Relaxed surfaces of SbLiAlCu3O6 (P-6c2)

Miller indices refer to the conventional cell with roughly a = 5.2 Å, c = 11.5 Å. A slab's termination, or an adsorbate's site, needn't be the most stable one. Unless it was free, the lattice is the bulk crystal's, which may come from another functional.

A (10-10) slab (6 Al, 18 Cu, 6 Li, 36 O and 6 Sb atoms), relaxed in r2SCAN with the first 24 atoms held:
72
Lattice="5.1613 0 0 0 11.4812 0 0 0 26.1994" pbc="T T F"
Li 0 0 11.61
Cu 1.829 2.87 11.645
Li 0 5.741 11.61
Cu 3.333 8.611 11.645
O 1.846 1.023 11.659
O 1.846 4.718 11.659
O 3.315 6.764 11.659
O 3.315 10.458 11.659
Al 2.581 0 13.1
Al 2.581 5.741 13.1
O 4.195 1.023 13.184
Cu 4.217 2.87 13.176
O 4.195 4.718 13.184
O 0.966 6.764 13.184
Cu 0.945 8.611 13.176
O 0.966 10.458 13.184
O 1.701 1.023 14.456
Cu 1.696 2.87 14.478
O 1.701 4.718 14.456
O 3.461 6.764 14.456
Cu 3.465 8.611 14.478
O 3.461 10.458 14.456
Sb 0 0 14.59
Sb 0 5.741 14.59
Li 2.581 0 7.172
Li 2.581 5.741 7.172
O 4.289 1.103 7.313
O 4.289 4.637 7.313
O 0.872 6.844 7.313
O 0.872 10.378 7.313
Cu 4.335 2.87 7.399
Cu 0.826 8.611 7.399
Al 0 0 8.459
Al 0 5.741 8.459
O 1.602 1.042 8.717
O 1.602 4.699 8.717
O 3.559 6.782 8.717
O 3.559 10.439 8.717
Cu 1.601 2.87 8.755
Cu 3.561 8.611 8.755
O 4.272 1.024 10.042
Cu 4.24 2.87 10.015
O 4.272 4.717 10.042
O 0.889 6.764 10.042
Cu 0.921 8.611 10.015
O 0.889 10.457 10.042
Sb 2.581 0 10.101
Sb 2.581 5.741 10.101
O 4.437 1.024 16.113
Cu 4.418 2.87 16.095
O 4.437 4.717 16.113
O 0.724 6.764 16.113
Cu 0.744 8.611 16.095
O 0.724 10.457 16.113
Li 2.581 0 16.184
Li 2.581 5.741 16.184
Al 0 0 17.623
Al 0 5.741 17.623
O 1.643 1.034 17.75
Cu 1.673 2.87 17.725
O 1.643 4.706 17.75
O 3.519 6.775 17.75
Cu 3.488 8.611 17.725
O 3.519 10.447 17.75
Cu 4.304 2.87 18.664
Cu 0.857 8.611 18.664
O 4.305 1.098 18.813
O 4.305 4.642 18.813
O 0.857 6.839 18.813
O 0.857 10.383 18.813
Sb 2.581 0 19.234
Sb 2.581 5.741 19.234

A (11-20) slab (8 Al, 24 Cu, 8 Li, 48 O and 8 Sb atoms), relaxed in r2SCAN:
96
Lattice="8.9396 0 0 0 11.4812 0 0 0 23.9537" pbc="T T F"
O 1.382 1.031 7.136
O 1.382 4.71 7.136
O 4.702 1.053 7.249
Cu 1.238 2.87 7.209
O 4.702 4.688 7.249
O 7.4 1.054 7.321
Cu 4.752 2.87 7.268
Cu 7.325 2.87 7.322
O 7.4 4.687 7.321
Li 3.081 0.458 7.865
Li 3.081 5.283 7.865
Sb 8.938 0.146 8.117
Al 5.937 0.223 8.138
Al 5.937 5.518 8.138
Sb 8.938 5.595 8.117
O 7.372 6.787 8.516
O 7.372 10.435 8.516
Cu 7.397 8.611 8.711
O 1.311 6.779 9.039
O 4.697 6.767 8.957
O 1.311 10.443 9.039
O 4.697 10.455 8.957
Cu 1.235 8.611 9.12
Cu 4.73 8.611 9.073
O 5.963 1.014 9.821
Cu 5.96 2.87 9.829
O 5.963 4.727 9.821
O 0.077 1.018 9.866
O 2.923 1.013 9.929
Cu 0.041 2.87 9.895
Cu 2.947 2.87 9.923
O 0.077 4.723 9.866
O 2.923 4.727 9.929
Al 1.475 5.754 10.678
Sb 4.471 5.757 10.655
Al 1.475 11.467 10.678
Sb 4.471 11.464 10.655
Li 7.443 0.028 10.778
Li 7.443 5.712 10.778
O 2.918 6.772 11.377
Cu 2.923 8.611 11.428
O 2.918 10.45 11.377
O 0.11 6.757 11.586
Cu 0.081 8.611 11.608
Cu 5.899 8.611 11.648
O 0.11 10.464 11.586
O 5.872 6.763 11.664
O 5.872 10.458 11.664
O 1.402 1.023 12.29
Cu 1.429 2.87 12.305
Cu 4.551 2.87 12.346
O 1.402 4.718 12.29
O 4.58 1.017 12.368
O 4.58 4.724 12.368
Cu 7.393 2.87 12.526
O 7.388 1.031 12.576
O 7.388 4.709 12.576
Li 2.973 5.769 13.176
Li 2.973 11.453 13.176
Sb 0.001 0.017 13.298
Al 5.945 0.014 13.276
Sb 0.001 5.724 13.298
Al 5.945 5.727 13.276
O 7.393 6.754 14.025
Cu 7.417 8.611 14.031
O 7.393 10.468 14.025
O 1.493 6.755 14.132
O 4.547 6.758 14.087
Cu 1.491 8.611 14.125
Cu 4.511 8.611 14.058
O 1.493 10.467 14.132
O 4.547 10.463 14.087
Cu 5.704 2.87 14.834
O 5.781 1.038 14.915
Cu 0.26 2.87 14.881
O 5.781 4.703 14.915
O 0.227 1.026 14.997
O 0.227 4.715 14.997
Cu 2.928 2.87 15.243
O 2.902 1.046 15.438
O 2.902 4.694 15.438
Sb 4.468 5.886 15.837
Al 1.467 5.963 15.816
Al 1.467 11.258 15.816
Sb 4.468 11.336 15.837
Li 7.551 6.198 16.088
Li 7.551 11.023 16.088
O 2.93 6.794 16.632
Cu 2.855 8.611 16.632
O 2.93 10.427 16.632
O 0.232 6.794 16.705
Cu 0.282 8.611 16.686
Cu 5.708 8.611 16.745
O 0.232 10.428 16.705
O 5.852 6.771 16.817
O 5.852 10.45 16.817

A (21-30) slab (14 Al, 42 Cu, 14 Li, 84 O and 14 Sb atoms), relaxed in r2SCAN with the first 67 atoms held:
168
Lattice="11.4812 0 0 0 13.6554 0 0 0 26.6572" pbc="T T F"
O 6.764 13.433 11.07
Cu 8.611 13.421 11.051
O 10.458 13.433 11.07
Cu 2.87 1.187 11.543
Sb 0 5.852 11.545
Sb 5.741 5.852 11.545
O 1.023 1.166 11.551
O 4.718 1.166 11.551
O 6.764 10.277 11.59
Cu 8.611 10.299 11.59
O 10.458 10.277 11.59
O 6.764 7.503 11.976
Cu 8.611 7.492 11.996
O 10.458 7.503 11.976
Li 0 2.926 12.108
Li 5.741 2.926 12.108
O 1.023 12.102 12.222
Cu 2.87 12.084 12.208
O 4.718 12.102 12.222
O 1.023 9.166 12.552
Cu 2.87 9.163 12.574
O 4.718 9.166 12.552
Al 0 0 12.672
Al 5.741 0 12.672
Cu 8.611 4.643 12.74
O 6.764 4.654 12.76
O 10.458 4.654 12.76
O 1.023 6.043 13.241
O 4.718 6.043 13.241
Cu 2.87 6.064 13.232
Sb 0 10.729 13.235
Sb 5.741 10.729 13.235
O 6.764 1.498 13.279
Cu 8.611 1.521 13.279
O 10.458 1.498 13.279
O 6.764 12.38 13.665
Cu 8.611 12.369 13.685
O 10.458 12.38 13.665
Li 0 7.803 13.798
Li 5.741 7.803 13.798
O 1.023 3.324 13.912
Cu 2.87 3.306 13.898
O 4.718 3.324 13.912
O 1.023 0.388 14.241
O 4.718 0.388 14.241
Cu 2.87 0.384 14.264
Al 0 4.877 14.361
Al 5.741 4.877 14.361
O 6.764 9.531 14.449
Cu 8.611 9.52 14.429
O 10.458 9.531 14.449
Sb 0 1.951 14.924
Sb 5.741 1.951 14.924
O 1.023 10.92 14.93
Cu 2.87 10.941 14.922
O 4.718 10.92 14.93
O 6.764 6.375 14.969
Cu 8.611 6.398 14.969
O 10.458 6.375 14.969
O 6.764 3.601 15.355
Cu 8.611 3.59 15.374
O 10.458 3.601 15.355
Li 0 12.68 15.487
Li 5.741 12.68 15.487
O 1.023 8.201 15.601
Cu 2.87 8.183 15.587
O 4.718 8.201 15.601
O 1.039 11.432 7.072
O 4.702 11.432 7.072
Cu 2.87 11.422 7.152
O 1.11 7.96 7.57
Cu 2.87 8.041 7.595
O 4.63 7.96 7.57
Sb 5.769 9.52 7.964
Sb 11.453 9.52 7.964
Al 5.744 12.483 7.985
Al 11.478 12.483 7.985
O 6.73 0.344 8.164
O 10.492 0.344 8.164
Cu 8.611 0.308 8.282
O 1.067 4.931 8.254
Cu 2.87 4.906 8.292
O 4.674 4.931 8.254
Li 0.327 6.597 8.612
Li 5.414 6.597 8.612
O 6.814 11.317 8.736
O 10.407 11.317 8.736
O 1.051 2.305 8.884
Cu 2.87 2.332 8.928
O 4.689 2.305 8.884
Cu 8.611 11.373 8.911
O 1.048 13.045 9.322
O 4.692 13.045 9.322
Al 0.232 3.911 9.38
Al 5.509 3.911 9.38
O 6.796 8.438 9.391
O 10.426 8.438 9.391
Cu 2.87 12.973 9.396
Cu 8.611 8.465 9.474
O 1.005 9.875 9.73
Cu 2.87 9.865 9.708
O 4.735 9.875 9.73
Sb 5.758 0.981 9.84
Sb 11.464 0.981 9.84
O 6.75 5.311 9.903
O 10.472 5.311 9.903
Cu 8.611 5.339 10.022
O 6.78 2.648 10.121
O 10.442 2.648 10.121
Cu 8.611 2.659 10.228
O 1.037 7.193 10.545
Cu 2.87 7.184 10.526
O 4.704 7.193 10.545
Li 0.01 11.57 10.453
Li 5.731 11.57 10.453
Al -0.001 8.765 10.912
Al 5.742 8.765 10.912
O 1.033 4.231 11.01
Cu 2.87 4.247 11.031
O 4.707 4.231 11.01
O 1.047 5.271 15.912
Cu 2.87 5.318 15.877
O 4.693 5.271 15.912
Cu 8.611 0.638 16.029
Al 0.013 9.713 16.03
Al 5.728 9.713 16.03
O 6.764 0.643 16.051
O 10.458 0.643 16.051
Cu 2.87 1.989 16.538
Cu 8.611 11.304 16.519
O 1.022 2.03 16.648
O 4.719 2.03 16.648
O 6.758 11.288 16.574
O 10.464 11.288 16.574
Sb 0.012 6.786 16.699
Sb 5.729 6.786 16.699
O 6.773 8.509 17.039
Cu 8.611 8.505 16.991
O 10.449 8.509 17.039
Li 6.167 3.85 17.409
Li 11.055 3.85 17.409
Cu 2.87 13.068 17.396
Cu 8.611 5.612 17.544
Cu 2.87 10.193 17.56
O 1.038 13.136 17.585
O 4.702 13.136 17.585
Al 5.954 0.985 17.683
Al 11.268 0.985 17.683
O 6.83 5.594 17.727
O 10.391 5.594 17.727
O 1.027 10.214 17.663
O 4.714 10.214 17.663
Cu 2.87 7.299 18.084
Cu 8.611 2.304 18.312
O 6.802 2.355 18.327
O 10.42 2.355 18.327
O 1.077 7.248 18.252
O 4.664 7.248 18.252
Sb 5.907 11.684 18.276
Sb 11.315 11.684 18.276
Li 0.006 8.781 18.777
Li 5.735 8.781 18.777
O 6.793 13.354 18.783
Cu 8.611 13.414 18.777
O 10.429 13.354 18.783
Cu 8.611 10.606 19.371
O 6.765 10.463 19.479
O 10.457 10.463 19.479

A (20-21) slab (10 Al, 30 Cu, 10 Li, 60 O and 10 Sb atoms), relaxed in r2SCAN with the first 50 atoms held:
120
Lattice="5.1613 0 0 2.5806 23.3933 0 0 0 26.506" pbc="T T F"
O 4.281 11.445 10.982
O 1.846 3.482 11.136
Cu 3.525 19.138 11.175
Li 5.161 4.496 11.283
Cu 4.277 13.254 11.357
O 3.315 5.491 11.527
O 3.547 20.95 11.536
Al 5.161 21.97 11.649
O 4.281 15.072 11.688
Cu 3.333 7.307 11.866
O 6.776 22.958 11.927
Sb 2.581 16.05 12.015
O 6.041 17.08 12.079
O 3.315 9.117 12.233
Cu 4.217 1.379 12.272
Li 5.161 10.131 12.38
Cu 6.045 18.889 12.454
O 4.195 3.191 12.633
O 1.846 11.126 12.624
Al 2.581 4.211 12.746
O 6.041 20.707 12.785
O 0.966 5.2 13.024
Cu 1.829 12.942 12.963
Sb 2.581 21.685 13.111
O 4.281 22.715 13.176
O 1.846 14.752 13.33
Cu 0.945 7.014 13.369
Li 5.161 15.766 13.477
Cu 1.696 1.131 13.551
O 6.127 8.826 13.729
O 3.315 16.76 13.721
Al 2.581 9.846 13.843
O 1.701 2.948 13.882
O 4.195 10.834 14.12
Cu 3.333 18.576 14.06
Sb 5.161 3.927 14.208
O 3.461 4.956 14.273
O 3.315 20.387 14.427
Cu 4.217 12.649 14.466
Cu 3.465 6.765 14.647
Li 5.161 21.401 14.574
O 4.195 14.461 14.826
O 7.007 22.395 14.818
Al 2.581 15.481 14.939
O 3.461 8.583 14.979
Cu 4.409 0.818 15.156
O 6.127 16.469 15.217
Sb 5.161 9.562 15.305
O 1.701 10.591 15.37
O 4.427 2.628 15.524
O 5.685 6.554 7.319
O 1.746 0.71 7.608
Cu 5.801 8.25 7.697
O 6.012 9.985 7.928
Li 2.563 11.049 7.999
Cu 1.519 2.353 8.113
O 1.438 4.162 8.302
O 4.275 12.097 8.349
Al 5.171 5.363 8.49
Sb 5.202 22.668 8.571
Cu 4.353 13.817 8.721
O 3.51 6.144 8.755
O 4.274 0.209 8.981
Cu 3.51 7.935 9.015
O 4.298 15.554 9.013
Cu 4.263 2.011 9.094
Li 2.581 16.635 9.124
O 4.204 3.857 9.306
O 3.534 9.725 9.307
Al 5.146 10.81 9.282
O 6.03 17.677 9.44
O 1.603 11.746 9.749
Sb 2.537 4.818 9.802
Cu 5.967 19.388 9.85
O 0.854 5.863 10.075
Cu 1.606 13.522 10.13
O 5.964 21.163 10.137
Li 2.524 22.462 10.242
Cu 0.892 7.682 10.363
O 6.773 15.313 10.439
Al 5.162 16.385 10.374
O 4.41 23.214 10.406
O 6.038 9.481 10.646
Cu 1.828 1.654 10.72
O 3.548 17.345 10.842
Sb 2.579 10.442 10.892
Cu 6.083 18.296 15.49
Cu 1.721 12.394 15.643
Li 2.58 3.554 15.788
O 0.749 4.588 15.901
O 6.096 20.067 15.975
O 1.724 14.166 16.065
Al 2.573 21.09 16.09
Cu 0.862 6.385 16.191
Sb 5.138 15.139 16.441
O 4.201 22.08 16.437
O 5.93 8.199 16.499
O 3.361 16.168 16.553
Li 2.527 8.986 16.702
Cu 3.411 17.998 16.669
Cu 1.644 0.493 16.798
O 3.423 19.744 17.031
O 1.616 2.297 17.176
Al 5.159 3.36 17.229
O 4.587 10.181 17.153
Cu 4.552 12.023 17.304
O 3.513 4.304 17.521
O 6.866 21.945 17.474
Sb 5.16 20.755 17.639
Cu 4.293 0.327 17.687
Cu 3.36 6.107 17.73
O 4.378 13.784 17.676
Li 2.707 14.561 17.667
O 3.347 7.873 17.841
Al 4.925 8.512 18.024
O 4.297 2.043 18.191
O 0.884 4.307 18.564
Sb 2.561 3.062 18.806
Cu 0.85 6.111 18.811
O 5.843 7.827 19.283
